Relaxed structures from a DFT study of an adlayer of IrCp on Al/Ir-terminated IrAl(110)

They can include metastable forms and reference structures, such as a clean host or a free molecule. Learned potentials proposed many of the starting structures, and made any amorphous part.

A slab (Al56C50H50Ir66), relaxed in rev-vdW-DF2 with the first 56 atoms held:
222
Lattice="14.7277 0 0 -4.9092 12.1497 0 0 0 25" pbc="T T F"
Al 3.682 0 6
Al 11.046 0 6
Ir 1.227 0.868 6
Ir 8.591 0.868 6
Al 6.137 1.736 6
Al 13.5 1.736 6
Ir 3.682 2.603 6
Ir 11.046 2.603 6
Al 1.227 3.471 6
Al 8.591 3.471 6
Ir -1.227 4.339 6
Ir 6.137 4.339 6
Al 3.682 5.207 6
Al 11.046 5.207 6
Ir 1.227 6.075 6
Ir 8.591 6.075 6
Al -1.227 6.943 6
Al 6.137 6.943 6
Ir 3.682 7.811 6
Ir 11.046 7.811 6
Al 1.227 8.678 6
Al 8.591 8.678 6
Ir -1.227 9.546 6
Ir 6.137 9.546 6
Al -3.682 10.414 6
Al 3.682 10.414 6
Ir 1.227 11.282 6
Ir 8.591 11.282 6
Al 0 0 8.126
Al 7.364 0 8.126
Ir 4.909 0.868 8.126
Ir 12.273 0.868 8.126
Al 2.455 1.736 8.126
Al 9.819 1.736 8.126
Ir 0 2.603 8.126
Ir 7.364 2.603 8.126
Al 4.909 3.471 8.126
Al 12.273 3.471 8.126
Ir 2.455 4.339 8.126
Ir 9.819 4.339 8.126
Al 0 5.207 8.126
Al 7.364 5.207 8.126
Ir -2.455 6.075 8.126
Ir 4.909 6.075 8.126
Al 2.455 6.943 8.126
Al 9.819 6.943 8.126
Ir 0 7.811 8.126
Ir 7.364 7.811 8.126
Al -2.455 8.678 8.126
Al 4.909 8.678 8.126
Ir 2.455 9.546 8.126
Ir 9.819 9.546 8.126
Al 0 10.414 8.126
Al 7.364 10.414 8.126
Ir -2.455 11.282 8.126
Ir 4.909 11.282 8.126
Al 3.676 0.008 10.23
Ir 1.217 0.849 10.206
Ir 8.589 0.855 10.209
Al 6.153 1.755 10.234
Al 13.495 1.758 10.208
Ir 3.696 2.61 10.202
Ir 11.044 2.604 10.216
Ir -1.253 4.378 10.233
Ir 6.134 4.354 10.241
Al 3.672 5.205 10.233
Al 11.015 5.206 10.224
Ir 1.213 6.082 10.224
Al 6.134 6.943 10.208
Al -1.23 6.972 10.207
Ir 3.681 7.804 10.202
Ir 11.032 7.824 10.208
Al 8.591 8.701 10.248
Ir 6.142 9.548 10.21
Ir -1.237 9.584 10.221
Ir 8.577 11.312 10.237
Al 6.139 12.146 10.211
Al 1.217 3.489 10.263
Al 8.569 3.472 10.295
Ir 8.57 6.091 10.251
Al 1.225 8.694 10.299
Al -3.7 10.42 10.297
Al 3.669 10.397 10.292
Ir 1.213 11.298 10.251
Ir -0.093 2.593 12.238
Ir 12.239 0.945 12.321
Ir 4.875 0.978 12.324
Al 2.434 1.832 12.32
Ir 7.241 2.583 12.332
Ir 2.488 4.422 12.296
Ir 9.859 4.426 12.304
Ir 4.858 6.174 12.272
Ir 12.223 6.178 12.271
Ir -0.151 7.829 12.274
Ir 7.27 7.885 12.32
Ir 9.7 9.54 12.327
Ir 5.02 11.411 12.3
Al 9.771 1.844 12.436
Al -2.541 8.789 12.431
Al 4.933 8.86 12.449
Ir 2.43 9.538 12.353
Ir -2.391 11.418 12.355
Al 2.542 12.093 12.406
Al 7.348 5.149 12.534
Al 0.029 5.179 12.522
Al 2.323 6.966 12.506
Al -4.886 12.101 12.491
Al 4.915 3.562 12.617
Al 9.828 6.989 12.629
Al 0.038 10.391 12.61
Al 12.296 3.484 12.655
Al 7.372 10.424 12.866
H 1.248 2.828 14.331
Ir 3.871 7.688 14.301
Ir 6.347 6.647 14.444
Ir 6.308 0.847 14.49
Ir 11.401 4.865 14.481
Ir -0.883 11.851 14.469
Ir 13.521 1.115 14.556
Ir 4.097 5.118 14.62
Ir -1.35 6.32 14.564
Ir 8.571 8.053 14.614
H 0.581 8.763 14.639
Ir 6.404 12.067 14.554
H 9.16 5.39 14.662
H 3.606 11.114 14.684
H 1.527 0.19 14.939
H 3.26 2.295 14.947
H 9.211 1.542 14.994
C 0.655 2.249 15.03
H -3.575 9.836 15.138
H 1.552 6.369 15.237
C 0.054 8.001 15.206
H 8.603 10.461 15.311
C 3.091 11.842 15.305
C 0.806 0.874 15.385
C 8.34 1.071 15.436
C 8.676 6.035 15.404
C 3.438 3.205 15.515
H -0.893 3.744 15.637
C 0.593 6.739 15.588
H 1.458 4.274 15.682
H -1.943 8.908 15.666
C -0.455 2.757 15.775
H 11.719 2.754 15.821
H 9.134 3.329 15.779
H 7.077 4.593 15.848
C -1.242 8.097 15.805
H 3.796 9.317 15.76
H 5.618 2.993 15.859
C 2.503 4.21 15.936
C 9.072 9.675 15.932
C 4.717 3.562 16.037
C 7.385 5.634 15.995
C 10.533 9.718 16.027
H -2.144 11.006 15.976
C 1.933 11.592 16.11
C 11.302 3.688 16.237
H 5.915 9.844 16.208
H 1.451 10.635 16.232
C 7.393 1.669 16.314
C 9.365 6.89 16.331
H 10.444 7.039 16.324
C 3.613 8.39 16.357
C -0.102 0.58 16.453
C 9.865 3.616 16.522
C -0.29 6.124 16.534
C -1.311 11.523 16.53
C 5.66 10.808 16.637
C 6.469 0.668 16.741
C 13.86 1.744 16.705
H 7.407 2.7 16.652
C 3.199 5.162 16.728
C -1.436 6.964 16.676
C 6.556 11.946 16.685
C 4.562 4.768 16.793
H 1.447 8.764 16.9
H 7.61 11.725 16.853
H 2.574 1.366 16.995
H 5.731 7.881 16.969
H 9.651 11.79 16.991
H -0.098 5.201 17.071
H 2.78 6.061 17.173
C 2.427 8.429 17.207
H 5.321 5.302 17.335
H -2.297 6.78 17.313
C 4.687 7.966 17.26
C 8.613 9.633 17.336
H -0.22 9.669 17.268
C 3.159 0.525 17.35
H 5.624 0.823 17.407
H 13.08 1.844 17.449
C 7.434 6.168 17.371
C -3.825 9.653 17.351
C 11.885 4.155 17.512
C -0.619 10.652 17.491
C 4.587 11.068 17.503
C 10.838 0.753 17.605
C 8.583 6.864 17.565
H 12.944 4.278 17.715
H 7.575 9.59 17.655
C 9.627 3.988 17.821
H -2.814 9.666 17.757
H 3.777 10.386 17.751
H 11.219 1.731 17.884
C 9.677 0.201 18.094
H 6.691 6.024 18.154
C 9.708 9.641 18.157
H 8.661 4.03 18.319
C 10.884 4.328 18.434
H 8.897 7.3 18.506
C 4.168 7.708 18.505
C 2.756 8.004 18.476
C 3.624 0.373 18.628
C -0.581 11.257 18.717
H 8.989 0.674 18.796
H 9.693 9.61 19.248
H 2.069 7.918 19.318
H 3.486 1.078 19.448
H 4.724 7.361 19.376
H 11.014 4.655 19.466
H -0.105 10.859 19.613
